Relaxed structures from a DFT study of SiHMe3 adsorbed on fluorinated monoclinic HfO2(001), with 7.6 bridging F per nm²

They can include metastable forms and reference structures, such as a clean host or a free molecule. Learned potentials proposed many of the starting structures, and made any amorphous part.

A slab (C3F16H10Hf32O56Si), relaxed in r2SCAN+rVV10 with the first 28 atoms held:
118
Lattice="10.179 0 0 0 10.3684 0 0 0 31" pbc="T T F"
F 4.031 1.17 5
F 9.121 1.17 5
F 4.032 6.354 5
F 9.121 6.354 5
O 4.256 3.743 5.235
O 9.346 3.743 5.235
O 4.256 8.927 5.235
O 9.346 8.927 5.235
F 1.398 0.967 5.609
F 6.487 0.967 5.609
F 1.398 6.151 5.609
F 6.488 6.151 5.609
Hf 3.034 4.912 6.149
Hf 8.123 4.912 6.149
Hf 3.034 10.096 6.149
Hf 8.123 10.096 6.149
Hf 0.001 2.387 6.374
Hf 5.09 2.387 6.374
Hf 0.001 7.572 6.374
Hf 5.09 7.572 6.374
O 1.676 3.53 6.748
O 6.765 3.53 6.748
O 1.676 8.714 6.748
O 6.765 8.714 6.748
O 3.606 1.24 7.465
O 8.695 1.24 7.466
O 3.606 6.424 7.466
O 8.695 6.424 7.465
O 4.037 3.888 7.77
O 9.126 3.889 7.77
O 4.035 9.073 7.774
O 9.128 9.073 7.771
O 0.854 1.596 8.264
O 5.942 1.597 8.263
O 0.852 6.783 8.263
O 5.944 6.78 8.261
Hf 2.46 2.775 8.666
Hf 7.549 2.773 8.664
Hf 2.456 7.961 8.669
Hf 7.55 7.957 8.665
Hf 4.707 0.227 9.114
Hf 9.803 0.224 9.117
Hf 4.706 5.412 9.112
Hf 9.795 5.412 9.112
O 6.361 9.403 9.447
O 1.267 4.217 9.451
O 6.355 4.214 9.452
O 1.273 9.401 9.463
O 3.139 1.325 10.059
O 8.232 1.325 10.057
O 3.139 6.512 10.057
O 8.229 6.51 10.054
O 3.614 3.846 10.344
O 8.702 3.849 10.344
O 8.71 9.03 10.347
O 3.619 9.035 10.358
O 0.4 6.143 10.949
O 5.484 6.138 10.947
O 0.397 0.951 10.96
O 5.487 0.951 10.952
Hf 2.052 4.947 11.285
Hf 7.136 4.944 11.286
Hf 2.062 10.137 11.31
Hf 7.14 10.125 11.284
Hf 4.29 2.394 11.739
Hf 9.376 2.399 11.731
Hf 4.294 7.587 11.739
Hf 9.394 7.588 11.736
O 0.809 3.574 12.121
O 5.906 3.568 12.132
O 0.833 8.75 12.139
O 5.928 8.729 12.112
O 7.788 1.282 12.642
O 2.709 6.476 12.643
O 7.815 6.464 12.636
O 2.709 1.299 12.653
O 3.152 3.941 12.922
O 8.243 3.93 12.929
O 8.256 9.118 12.926
O 3.173 9.133 12.962
O 5.084 6.81 13.643
O 5.057 1.663 13.652
O 10.133 1.67 13.652
O 10.163 6.845 13.669
Hf 1.648 2.781 14.003
Hf 6.748 2.773 14.015
Hf 6.765 7.944 14.003
Hf 1.676 7.969 14.028
Hf 3.717 0.291 14.341
Hf 8.799 0.267 14.257
Hf 3.716 5.449 14.253
Hf 8.809 5.449 14.257
F 5.365 9.32 14.722
F 0.277 4.224 14.78
F 5.364 4.212 14.775
F 0.278 9.414 14.77
O 2.386 1.419 15.185
O 7.574 1.429 15.191
O 2.506 6.617 15.189
O 7.588 6.608 15.187
F 2.736 3.986 15.392
F 7.816 3.991 15.398
F 2.721 9.174 15.437
F 7.818 9.178 15.394
H 4.764 0.799 16.101
H 5.887 3.206 17.386
H 4.117 3.347 17.381
Si 4.792 0.991 17.605
H 7.181 0.422 17.676
H 2.346 0.83 17.826
C 4.965 2.827 17.833
H 6.195 9.345 17.901
H 3.099 9.623 18.084
C 6.283 0.034 18.158
C 3.197 0.323 18.282
H 4.986 3.073 18.898
H 6.407 0.109 19.242
H 3.156 0.477 19.364

A slab (C3F16H10Hf32O56Si), relaxed in r2SCAN+rVV10 with the first 28 atoms held:
118
Lattice="10.179 0 0 0 10.3684 0 0 0 31" pbc="T T F"
F 4.031 1.17 5
F 9.121 1.17 5
F 4.032 6.354 5
F 9.121 6.354 5
O 4.256 3.743 5.235
O 9.346 3.743 5.235
O 4.256 8.927 5.235
O 9.346 8.927 5.235
F 1.398 0.967 5.609
F 6.487 0.967 5.609
F 1.398 6.151 5.609
F 6.488 6.151 5.609
Hf 3.034 4.912 6.149
Hf 8.123 4.912 6.149
Hf 3.034 10.096 6.149
Hf 8.123 10.096 6.149
Hf 0.001 2.387 6.374
Hf 5.09 2.387 6.374
Hf 0.001 7.572 6.374
Hf 5.09 7.572 6.374
O 1.676 3.53 6.748
O 6.765 3.53 6.748
O 1.676 8.714 6.748
O 6.765 8.714 6.748
O 3.606 1.24 7.465
O 8.695 1.24 7.466
O 3.606 6.424 7.466
O 8.695 6.424 7.465
O 4.037 3.888 7.769
O 9.126 3.889 7.77
O 4.035 9.073 7.773
O 9.128 9.073 7.77
O 0.854 1.596 8.264
O 5.942 1.597 8.262
O 0.852 6.783 8.262
O 5.944 6.78 8.261
Hf 2.461 2.775 8.666
Hf 7.549 2.773 8.663
Hf 2.457 7.96 8.669
Hf 7.55 7.957 8.664
Hf 4.707 0.227 9.113
Hf 9.803 0.224 9.117
Hf 4.706 5.411 9.111
Hf 9.795 5.412 9.112
O 1.268 4.218 9.449
O 6.361 9.403 9.446
O 6.355 4.214 9.451
O 1.273 9.401 9.462
O 3.139 1.325 10.058
O 8.232 1.325 10.056
O 3.138 6.512 10.056
O 8.229 6.51 10.053
O 3.614 3.846 10.343
O 8.701 3.848 10.343
O 8.71 9.03 10.345
O 3.619 9.035 10.357
O 0.399 6.142 10.949
O 5.483 6.137 10.947
O 0.397 0.95 10.959
O 5.486 0.95 10.951
Hf 2.052 4.947 11.284
Hf 7.135 4.944 11.285
Hf 2.062 10.136 11.309
Hf 7.139 10.124 11.283
Hf 4.289 2.394 11.737
Hf 9.375 2.399 11.729
Hf 4.294 7.587 11.738
Hf 9.394 7.588 11.735
O 0.809 3.572 12.118
O 5.906 3.567 12.13
O 0.834 8.747 12.136
O 5.928 8.727 12.11
O 2.709 1.299 12.649
O 7.787 1.281 12.64
O 2.709 6.475 12.642
O 7.814 6.464 12.635
O 3.152 3.942 12.92
O 8.243 3.93 12.928
O 8.256 9.118 12.925
O 3.173 9.132 12.961
O 5.082 6.811 13.644
O 5.054 1.665 13.652
O 10.129 1.672 13.651
O 10.161 6.845 13.668
Hf 1.647 2.78 14
Hf 6.748 2.771 14.013
Hf 6.765 7.942 14.002
Hf 1.677 7.966 14.026
Hf 3.715 0.29 14.338
Hf 8.799 0.266 14.255
Hf 3.717 5.446 14.253
Hf 8.809 5.448 14.256
F 5.372 9.327 14.718
F 0.282 4.227 14.778
F 5.37 4.214 14.774
F 0.282 9.415 14.767
O 2.375 1.41 15.176
O 7.57 1.424 15.19
O 2.502 6.611 15.188
O 7.585 6.605 15.185
F 2.747 3.974 15.393
F 7.823 3.986 15.397
F 2.729 9.167 15.437
F 7.826 9.172 15.393
H 4.739 0.815 16.102
H 6.181 3.04 17.38
H 4.448 3.415 17.403
H 7.088 0.068 17.63
Si 4.807 0.986 17.607
C 5.224 2.783 17.838
H 2.372 1.198 17.894
H 5.907 9.163 17.929
H 2.872 9.881 18.047
C 6.159 10.202 18.148
C 3.142 0.54 18.297
H 5.293 3.019 18.903
H 6.328 10.289 19.224
H 3.15 0.636 19.386

A slab (C3F16H10Hf32O56Si), relaxed in r2SCAN+rVV10 with the first 28 atoms held:
118
Lattice="10.179 0 0 0 10.3684 0 0 0 31" pbc="T T F"
F 4.031 1.17 5
F 9.121 1.17 5
F 4.032 6.354 5
F 9.121 6.354 5
O 4.256 3.743 5.235
O 9.346 3.743 5.235
O 4.256 8.927 5.235
O 9.346 8.927 5.235
F 1.398 0.967 5.609
F 6.487 0.967 5.609
F 1.398 6.151 5.609
F 6.488 6.151 5.609
Hf 3.034 4.912 6.149
Hf 8.123 4.912 6.149
Hf 3.034 10.096 6.149
Hf 8.123 10.096 6.149
Hf 0.001 2.387 6.374
Hf 5.09 2.387 6.374
Hf 0.001 7.572 6.374
Hf 5.09 7.572 6.374
O 1.676 3.53 6.748
O 6.765 3.53 6.748
O 1.676 8.714 6.748
O 6.765 8.714 6.748
O 3.606 1.24 7.465
O 8.695 1.24 7.466
O 3.606 6.424 7.466
O 8.695 6.424 7.465
O 4.037 3.888 7.769
O 9.126 3.889 7.77
O 4.035 9.073 7.774
O 9.128 9.073 7.771
O 0.854 1.596 8.264
O 5.942 1.597 8.263
O 0.852 6.783 8.263
O 5.944 6.78 8.262
Hf 2.46 2.775 8.666
Hf 7.549 2.773 8.663
Hf 2.457 7.961 8.669
Hf 7.55 7.957 8.665
Hf 4.707 0.227 9.113
Hf 9.803 0.224 9.116
Hf 4.706 5.411 9.112
Hf 9.795 5.412 9.112
O 1.268 4.218 9.45
O 6.362 9.404 9.446
O 6.355 4.213 9.453
O 1.273 9.401 9.463
O 3.14 1.325 10.056
O 8.232 1.325 10.056
O 3.139 6.512 10.057
O 8.229 6.51 10.055
O 3.614 3.846 10.343
O 8.701 3.849 10.343
O 8.711 9.03 10.347
O 3.619 9.034 10.359
O 0.4 6.143 10.95
O 5.483 6.136 10.949
O 0.397 0.95 10.959
O 5.487 0.95 10.953
Hf 2.052 4.948 11.285
Hf 7.136 4.944 11.286
Hf 2.062 10.137 11.309
Hf 7.139 10.123 11.284
Hf 4.292 2.396 11.737
Hf 9.374 2.398 11.729
Hf 4.294 7.586 11.74
Hf 9.395 7.589 11.737
O 0.809 3.573 12.117
O 5.906 3.57 12.135
O 0.834 8.749 12.14
O 5.93 8.723 12.108
O 2.712 1.3 12.644
O 7.787 1.281 12.64
O 2.71 6.475 12.645
O 7.816 6.464 12.637
O 3.152 3.943 12.92
O 8.244 3.93 12.928
O 8.257 9.117 12.926
O 3.173 9.132 12.962
O 10.128 1.673 13.647
O 5.082 6.811 13.648
O 5.053 1.669 13.655
O 10.164 6.845 13.671
Hf 1.646 2.781 13.999
Hf 6.75 2.77 14.017
Hf 6.765 7.942 14.003
Hf 1.68 7.965 14.03
Hf 3.713 0.294 14.335
Hf 8.804 0.265 14.255
Hf 3.719 5.443 14.257
Hf 8.81 5.447 14.258
F 5.379 9.34 14.709
F 0.284 4.228 14.779
F 5.368 4.21 14.787
F 0.288 9.415 14.772
O 2.359 1.399 15.166
O 7.574 1.42 15.188
O 2.504 6.609 15.192
O 7.586 6.604 15.187
F 2.748 3.967 15.392
F 7.825 3.985 15.397
F 2.742 9.165 15.444
F 7.831 9.169 15.396
H 4.692 0.88 16.11
H 6.397 9.241 17.441
H 4.736 8.624 17.505
Si 4.759 0.715 17.62
H 6.898 1.947 17.669
H 2.363 0.191 17.853
H 5.53 3.051 17.85
C 5.421 9.372 17.912
H 2.646 1.926 17.982
C 5.92 2.072 18.137
C 3.034 0.947 18.264
H 5.528 9.182 18.983
H 6.051 2.071 19.222
H 3.022 0.867 19.354

A slab (C3F16H10Hf32O56Si), relaxed in r2SCAN+rVV10 with the first 28 atoms held:
118
Lattice="10.179 0 0 0 10.3684 0 0 0 31" pbc="T T F"
F 4.031 1.17 5
F 9.121 1.17 5
F 4.032 6.354 5
F 9.121 6.354 5
O 4.256 3.743 5.235
O 9.346 3.743 5.235
O 4.256 8.927 5.235
O 9.346 8.927 5.235
F 1.398 0.967 5.609
F 6.487 0.967 5.609
F 1.398 6.151 5.609
F 6.488 6.151 5.609
Hf 3.034 4.912 6.149
Hf 8.123 4.912 6.149
Hf 3.034 10.096 6.149
Hf 8.123 10.096 6.149
Hf 0.001 2.387 6.374
Hf 5.09 2.387 6.374
Hf 0.001 7.572 6.374
Hf 5.09 7.572 6.374
O 1.676 3.53 6.748
O 6.765 3.53 6.748
O 1.676 8.714 6.748
O 6.765 8.714 6.748
O 3.606 1.24 7.465
O 8.695 1.24 7.466
O 3.606 6.424 7.466
O 8.695 6.424 7.465
O 4.039 3.889 7.771
O 9.125 3.889 7.774
O 4.037 9.073 7.77
O 9.127 9.073 7.769
O 0.854 1.595 8.261
O 5.942 1.598 8.263
O 0.853 6.781 8.263
O 5.944 6.78 8.264
Hf 2.461 2.773 8.664
Hf 7.546 2.776 8.669
Hf 2.46 7.957 8.664
Hf 7.55 7.958 8.666
Hf 4.706 0.227 9.112
Hf 9.796 0.227 9.112
Hf 4.714 5.408 9.117
Hf 9.797 5.41 9.113
O 1.272 4.218 9.447
O 6.358 9.401 9.45
O 6.363 4.216 9.463
O 1.266 9.397 9.452
O 3.14 1.325 10.054
O 8.228 1.327 10.056
O 3.143 6.509 10.056
O 8.23 6.508 10.057
O 3.622 3.845 10.346
O 3.612 9.032 10.343
O 8.704 9.03 10.343
O 8.709 3.85 10.358
O 0.394 0.952 10.948
O 5.489 0.957 10.95
O 0.398 6.134 10.952
O 5.487 6.133 10.96
Hf 2.051 4.939 11.284
Hf 7.152 4.952 11.309
Hf 2.047 10.127 11.286
Hf 7.143 10.131 11.284
Hf 4.306 2.404 11.736
Hf 9.384 2.402 11.739
Hf 4.286 7.582 11.729
Hf 9.381 7.578 11.737
O 0.84 3.541 12.111
O 5.925 3.563 12.138
O 0.818 8.751 12.133
O 5.9 8.755 12.118
O 2.726 1.279 12.636
O 7.8 1.29 12.643
O 2.698 6.465 12.641
O 7.8 6.483 12.648
O 3.168 3.933 12.925
O 3.155 9.113 12.928
O 8.242 9.125 12.92
O 8.264 3.946 12.961
O 10.172 1.626 13.646
O 5.073 1.661 13.669
O 10.144 6.849 13.654
O 5.04 6.857 13.65
Hf 1.677 2.756 14.004
Hf 6.769 2.779 14.027
Hf 1.661 7.952 14.016
Hf 6.738 7.963 14
Hf 3.721 0.262 14.256
Hf 8.809 0.259 14.254
Hf 3.713 5.449 14.255
Hf 8.804 5.474 14.338
F 0.287 4.145 14.72
F 5.377 4.231 14.767
F 0.283 9.396 14.779
F 5.378 9.413 14.777
O 2.495 1.416 15.185
O 7.592 1.422 15.188
O 2.481 6.601 15.191
O 7.458 6.587 15.172
F 2.746 3.981 15.393
F 7.826 3.978 15.44
F 2.74 9.165 15.397
F 7.845 9.151 15.394
H 9.809 6.021 16.098
H 1.388 7.936 17.46
H 9.913 8.576 17.496
H 1.83 4.846 17.592
Si 9.895 6.112 17.609
H 0.453 3.768 17.832
H 7.523 6.692 17.917
C 0.4 7.815 17.909
H 7.75 4.943 17.963
C 0.869 4.742 18.097
C 8.177 5.897 18.278
H 0.493 8.001 18.982
H 1.042 4.75 19.176
H 8.191 5.924 19.37

A slab (C3F16H10Hf32O56Si), relaxed in r2SCAN+rVV10 with the first 28 atoms held:
118
Lattice="10.179 0 0 0 10.3684 0 0 0 31" pbc="T T F"
F 4.031 1.17 5
F 9.121 1.17 5
F 4.032 6.354 5
F 9.121 6.354 5
O 4.256 3.743 5.235
O 9.346 3.743 5.235
O 4.256 8.927 5.235
O 9.346 8.927 5.235
F 1.398 0.967 5.609
F 6.487 0.967 5.609
F 1.398 6.151 5.609
F 6.488 6.151 5.609
Hf 3.034 4.912 6.149
Hf 8.123 4.912 6.149
Hf 3.034 10.096 6.149
Hf 8.123 10.096 6.149
Hf 0.001 2.387 6.374
Hf 5.09 2.387 6.374
Hf 0.001 7.572 6.374
Hf 5.09 7.572 6.374
O 1.676 3.53 6.748
O 6.765 3.53 6.748
O 1.676 8.714 6.748
O 6.765 8.714 6.748
O 3.606 1.24 7.465
O 8.695 1.24 7.466
O 3.606 6.424 7.466
O 8.695 6.424 7.465
O 4.036 3.887 7.77
O 9.127 3.889 7.77
O 4.038 9.074 7.77
O 9.125 9.074 7.774
O 0.853 1.595 8.263
O 5.942 1.598 8.267
O 0.855 6.779 8.26
O 5.943 6.782 8.262
Hf 2.458 2.773 8.665
Hf 7.552 2.773 8.666
Hf 2.461 7.958 8.665
Hf 7.547 7.959 8.667
Hf 4.709 0.226 9.115
Hf 9.794 0.228 9.117
Hf 4.708 5.409 9.111
Hf 9.797 5.412 9.112
O 6.36 4.214 9.449
O 1.267 4.215 9.456
O 1.267 9.398 9.454
O 6.362 9.404 9.453
O 3.142 1.327 10.054
O 8.229 1.327 10.06
O 3.141 6.508 10.053
O 8.23 6.512 10.055
O 8.709 3.847 10.345
O 3.615 3.85 10.347
O 3.619 9.03 10.342
O 8.707 9.035 10.358
O 0.398 6.145 10.948
O 5.488 6.13 10.944
O 5.48 0.943 10.969
O 0.402 0.958 10.951
Hf 2.048 4.949 11.29
Hf 7.146 4.945 11.286
Hf 2.054 10.129 11.283
Hf 7.136 10.116 11.304
Hf 4.298 2.411 11.735
Hf 9.38 2.397 11.738
Hf 4.307 7.582 11.728
Hf 9.381 7.587 11.742
O 0.814 3.573 12.137
O 5.916 3.57 12.127
O 5.937 8.711 12.117
O 0.82 8.758 12.132
O 2.707 1.295 12.637
O 7.799 1.273 12.648
O 2.719 6.476 12.639
O 7.812 6.453 12.644
O 3.156 3.943 12.929
O 8.254 3.917 12.924
O 3.167 9.128 12.92
O 8.246 9.103 12.962
O 0.01 6.83 13.642
O 5.077 6.826 13.642
O 5.041 1.713 13.67
O 10.152 1.655 13.668
Hf 1.666 2.775 14.021
Hf 6.756 2.785 14.023
Hf 1.678 7.966 14.008
Hf 6.747 7.936 14.072
Hf 3.711 0.291 14.246
Hf 8.847 5.436 14.241
Hf 8.799 0.263 14.273
Hf 3.717 5.454 14.264
F 5.441 9.541 14.62
F 0.299 4.211 14.794
F 5.383 4.245 14.779
F 0.294 9.402 14.777
O 2.473 1.429 15.191
O 7.573 1.436 15.19
O 2.488 6.619 15.184
O 7.691 6.625 15.19
F 2.75 3.991 15.401
F 7.828 4.004 15.391
F 2.782 9.172 15.392
F 7.825 9.191 15.444
H 5.503 7.59 16.06
H 5.966 10.349 17.098
H 4.21 10.086 17.297
Si 5.467 7.957 17.528
H 3.104 7.254 17.718
C 5.204 9.801 17.656
H 7.917 7.984 17.814
H 4.183 5.921 18.134
H 7.267 6.371 18.104
C 4.032 6.999 18.232
C 7.091 7.436 18.269
H 5.265 10.116 18.701
H 3.911 7.218 19.296
H 7.099 7.623 19.346
